Relaxed structures: F-43m InP(111)A on P63/mmc Na3As(0001)

4 cells of InP(111)A on 3 of Na3As(0001), with [1-10] along [1-100]; the film is strained by +4.3% and +4.3% in the plane and −2.4% along its normal. The learned potential PET-MAD placed the film on the substrate, for up to three pairs of terminations. DFT then relaxed up to 6 Å on each side of the interface, with the rest of the substrate held and the rest of the film rigid, and the same atoms of each slab alone.

The interface (15 As, 28 In, 45 Na and 28 P atoms), relaxed in r2SCAN+rVV10:
116
Lattice="0 8.6788 0 -7.5161 -4.3394 0 0 0 57.6" pbc="T T F"
Na -7.514 -1.445 6.888
Na -2.503 -1.445 6.888
Na -5.009 2.894 6.888
As -2.505 1.444 8.317
As -5.01 5.784 8.317
As 0 5.784 8.317
Na -5.009 -0.002 8.397
Na -7.515 4.338 8.397
Na -2.504 4.338 8.397
Na -5.016 2.888 9.884
Na -0.006 2.888 9.884
Na -2.511 7.228 9.884
Na -5.023 -2.895 11.302
Na -2.518 1.445 11.302
Na -0.012 5.784 11.302
As -2.505 -1.446 12.821
Na -5.011 0 12.821
Na 0 0 12.821
As -5.011 2.893 12.821
As 0 2.893 12.821
Na -2.505 4.339 12.821
Na -5.011 -2.893 14.331
Na -2.505 1.447 14.331
Na 0 5.786 14.331
Na -2.505 -1.446 15.775
Na -5.011 2.893 15.775
Na 0 2.893 15.775
As -5.011 -2.893 17.285
Na -5.011 0 17.285
Na 0 0 17.285
As -2.505 1.447 17.285
Na -2.505 4.339 17.285
As 0 5.786 17.285
Na -2.505 -1.446 18.795
Na -5.011 2.893 18.795
Na 0 2.893 18.795
Na -5.011 -2.893 20.24
Na -2.505 1.447 20.24
Na 0 5.786 20.24
As -2.505 -1.446 21.75
Na -5.011 0 21.75
Na 0 0 21.75
As -5.011 2.893 21.75
As 0 2.893 21.75
Na -2.505 4.339 21.75
Na -5.036 -2.846 23.255
Na -2.453 1.445 23.254
Na -0.027 5.739 23.253
Na -2.504 7.232 24.539
Na 0 2.894 24.739
Na -5.009 2.896 24.772
As -4.996 -2.579 26.157
As -2.244 1.28 26.155
As -0.279 5.648 26.152
Na -5.04 0.449 26.778
Na -7.119 4.144 26.777
Na -2.878 4.097 26.775
Na -2.507 -1.443 27.047
Na -7.515 -1.445 27.556
In -4.967 -2.085 28.931
In -1.836 1.014 28.928
In -0.718 5.422 28.921
Na -5.017 2.896 29.491
P -6.772 -3.765 29.578
P -5.889 0.367 29.574
P -2.393 3.411 29.577
P -2.501 7.232 29.718
In -6.444 -3.647 32.119
In -6.151 0.586 32.114
In -2.452 3.062 32.117
In -2.506 7.231 32.292
P -3.671 0.805 32.916
P -7.491 2.774 32.918
P -3.879 5.099 32.917
P -0.006 2.894 32.96
In -3.768 0.715 35.488
In -0.01 2.884 35.488
In -3.768 5.054 35.488
In -0.01 7.224 35.488
P -5.021 -1.455 36.252
P -1.263 0.714 36.252
P -5.021 2.884 36.252
P -1.263 5.054 36.252
In -5.021 -1.455 38.806
In -1.263 0.715 38.806
In -5.021 2.884 38.806
In -1.263 5.054 38.806
P -6.273 0.715 39.571
P -2.515 2.884 39.571
P -6.273 5.054 39.571
P -2.515 7.224 39.571
In -6.274 0.715 42.125
In -2.515 2.884 42.125
In -6.274 5.054 42.125
In -2.515 7.224 42.125
P -3.768 0.715 42.89
P -0.01 2.884 42.89
P -3.768 5.054 42.89
P -0.01 7.224 42.89
In -3.768 0.715 45.443
In -0.01 2.884 45.443
In -3.768 5.054 45.443
In -0.01 7.224 45.443
P -1.263 0.717 46.123
P -5.017 2.884 46.121
P -1.264 5.051 46.121
P -5.021 -1.456 46.392
In -1.349 0.87 48.658
In -4.844 2.886 48.656
In -1.35 4.895 48.655
In -5.024 -1.451 49.066
P -6.351 0.854 49.518
P -6.351 4.917 49.522
P -2.35 7.218 49.517
P -2.515 2.882 49.704
In -0.009 7.223 50.745

The strained slab of F-43m InP(111)A alone (28 In and 28 P atoms), relaxed in r2SCAN+rVV10:
56
Lattice="0 8.6788 0 -7.5161 -4.3394 0 0 0 34.56" pbc="T T F"
In -5.196 -1.431 6.644
In -1.161 0.895 6.643
In -1.158 4.915 6.643
P -6.16 0.915 6.708
P -2.698 2.899 6.709
P -6.172 4.905 6.709
P -2.506 -1.436 6.759
In -6.256 0.747 9.295
In -2.52 2.903 9.297
In -6.256 5.061 9.297
In -2.505 -1.437 9.366
P -3.759 0.738 10.103
P -7.512 2.905 10.103
P 0 2.905 10.105
P -3.759 5.07 10.103
In -3.759 0.731 12.66
In -0.001 2.901 12.66
In -3.759 5.07 12.66
In -0.001 7.24 12.66
P -5.011 -1.439 13.425
P -1.254 0.731 13.425
P -5.011 2.9 13.425
P -1.254 5.07 13.425
In -5.012 -1.439 15.978
In -1.254 0.731 15.978
In -5.012 2.901 15.978
In -1.254 5.07 15.978
P -6.264 -3.609 16.743
P -2.506 -1.439 16.743
P -6.264 0.731 16.743
P -2.506 2.9 16.743
In -6.264 -3.609 19.297
In -2.506 -1.439 19.297
In -6.264 0.731 19.297
In -2.506 2.9 19.297
P -3.759 0.731 20.062
P -0.001 2.9 20.062
P -3.759 5.07 20.062
P -0.001 7.24 20.062
In -3.759 0.731 22.615
In -0.001 2.901 22.615
In -3.759 5.07 22.615
In -0.001 7.24 22.615
P -1.254 0.733 23.295
P -5.008 2.901 23.293
P -1.255 5.067 23.293
P -5.011 -1.44 23.564
In -1.34 0.886 25.83
In -4.835 2.902 25.828
In -1.341 4.912 25.827
In -5.015 -1.435 26.238
P -6.342 0.87 26.69
P -6.341 4.933 26.694
P -2.341 7.234 26.688
P -2.506 2.898 26.876
In 0 7.239 27.917

The interface (15 As, 28 In, 45 Na and 28 P atoms), relaxed in r2SCAN+rVV10:
116
Lattice="0 8.6788 0 -7.5161 -4.3394 0 0 0 57.6" pbc="T T F"
Na -7.514 -1.445 6.833
Na -2.503 -1.445 6.833
Na -5.009 2.894 6.833
Na -5.009 -0.002 8.343
As -2.505 1.444 8.262
Na -7.515 4.338 8.343
Na -2.504 4.338 8.343
As -5.01 5.784 8.262
As 0 5.784 8.262
Na -5.016 2.888 9.83
Na -0.006 2.888 9.83
Na -2.511 7.228 9.83
Na -5.023 -2.895 11.247
Na -2.518 1.445 11.247
Na -0.012 5.784 11.247
As -2.505 -1.446 12.766
Na -5.011 0 12.766
Na 0 0 12.766
As -5.011 2.893 12.766
As 0 2.893 12.766
Na -2.505 4.339 12.766
Na -5.011 -2.893 14.276
Na -2.505 1.447 14.276
Na 0 5.786 14.276
Na -2.505 -1.446 15.721
Na -5.011 2.893 15.721
Na 0 2.893 15.721
As -5.011 -2.893 17.231
Na -5.011 0 17.231
Na 0 0 17.231
As -2.505 1.447 17.231
Na -2.505 4.339 17.231
As 0 5.786 17.231
Na -2.505 -1.446 18.741
Na -5.011 2.893 18.741
Na 0 2.893 18.741
Na -5.011 -2.893 20.185
Na -2.505 1.447 20.185
Na 0 5.786 20.185
As -2.505 -1.446 21.695
Na -5.011 0 21.695
Na 0 0 21.695
As -5.011 2.893 21.695
As 0 2.893 21.695
Na -2.505 4.339 21.695
Na -2.499 1.673 23.113
Na -0.084 5.714 23.056
Na -5.033 -2.876 23.194
Na -2.244 -0.889 24.719
Na -5.159 2.484 24.73
Na -0.014 2.911 24.912
Na -2.753 4.532 25.588
As -0.213 5.869 25.831
As -2.592 1.715 25.95
As -5.142 -2.85 27.143
Na -4.862 0.065 27.051
Na -7.434 4.034 27.154
Na -0.481 2.537 27.931
Na -2.426 6.564 27.882
Na -3.99 3.205 28.03
P -7.352 0.948 28.097
In -1.779 0.13 29.701
In -5.308 -2.496 29.876
In -5.909 2.016 30.215
In -1.57 4.486 30.293
P -3.116 2.263 30.679
P -6.837 4.324 30.88
P -2.937 6.591 30.868
P -6.646 -0.324 30.977
In -3.016 2.156 33.312
In -6.746 4.319 33.422
In -3.021 6.468 33.426
In -6.752 -0.057 33.508
P -4.257 -0.035 34.178
P -0.499 2.135 34.178
P -4.257 4.304 34.178
P -0.499 6.474 34.178
In -4.257 -0.035 36.731
In -0.499 2.135 36.731
In -4.257 4.304 36.731
In -0.499 6.474 36.731
P -5.51 -2.205 37.496
P -1.752 -0.035 37.496
P -5.51 2.135 37.496
P -1.752 4.304 37.496
In -5.51 -2.205 40.05
In -1.752 -0.035 40.05
In -5.51 2.135 40.05
In -1.752 4.304 40.05
P -6.762 -0.035 40.815
P -3.004 2.135 40.815
P -6.762 4.304 40.815
P -3.004 6.474 40.815
In -6.762 -0.035 43.369
In -3.004 2.135 43.369
In -6.762 4.304 43.369
In -3.004 6.474 43.369
P -4.257 -0.035 44.133
P -0.499 2.135 44.133
P -4.257 4.304 44.133
P -0.499 6.474 44.133
In -4.239 -0.029 46.697
In -0.51 2.125 46.697
In -4.257 4.31 46.667
In -0.511 6.497 46.697
P -1.751 -0.029 47.425
P -5.524 -2.177 47.457
P -5.525 2.116 47.457
P -1.726 4.31 47.459
In -5.251 -2.658 49.95
In -1.756 -0.026 49.992
In -5.251 2.597 49.952
In -2.275 4.311 49.953
P -2.99 2.113 50.979
P -6.798 4.311 50.98
P -2.994 6.507 50.976

The strained slab of F-43m InP(111)A alone (28 In and 28 P atoms), relaxed in r2SCAN+rVV10:
56
Lattice="0 8.6788 0 -7.5161 -4.3394 0 0 0 35.84" pbc="T T F"
P -4.347 4.447 6.585
In -5.455 -2.325 8.111
In -5.447 2.537 8.104
In -2.141 4.439 8.109
P -6.852 0.106 8.616
In -1.846 0.094 9.04
P -3.078 2.239 9.164
P -6.889 4.44 9.165
P -3.083 6.633 9.174
In -6.854 0.096 11.341
In -3.09 2.258 11.704
In -6.863 4.437 11.704
In -3.09 6.615 11.71
P -4.348 0.097 12.383
P -0.59 2.266 12.383
P -4.348 4.436 12.383
P -0.59 6.606 12.383
In -4.348 0.097 14.936
In -0.59 2.267 14.936
In -4.348 4.436 14.936
In -0.59 6.606 14.936
P -5.601 -2.073 15.701
P -1.843 0.097 15.701
P -5.601 2.266 15.701
P -1.843 4.436 15.701
In -5.601 -2.073 18.255
In -1.843 0.097 18.255
In -5.601 2.267 18.255
In -1.843 4.436 18.255
P -6.853 0.097 19.02
P -3.095 2.266 19.02
P -6.853 4.436 19.02
P -3.095 6.606 19.02
In -6.854 0.097 21.573
In -3.095 2.267 21.573
In -6.854 4.436 21.573
In -3.095 6.606 21.573
P -4.348 0.097 22.338
P -0.59 2.266 22.338
P -4.348 4.436 22.338
P -0.59 6.606 22.338
In -4.33 0.103 24.901
In -0.601 2.257 24.902
In -4.348 4.442 24.872
In -0.602 6.628 24.902
P -1.842 0.102 25.63
P -5.615 -2.046 25.662
P -5.616 2.248 25.662
P -1.817 4.441 25.663
In -5.342 -2.526 28.155
In -1.848 0.106 28.197
In -5.342 2.729 28.157
In -2.366 4.443 28.158
P -3.081 2.245 29.184
P -6.889 4.443 29.185
P -3.085 6.639 29.181
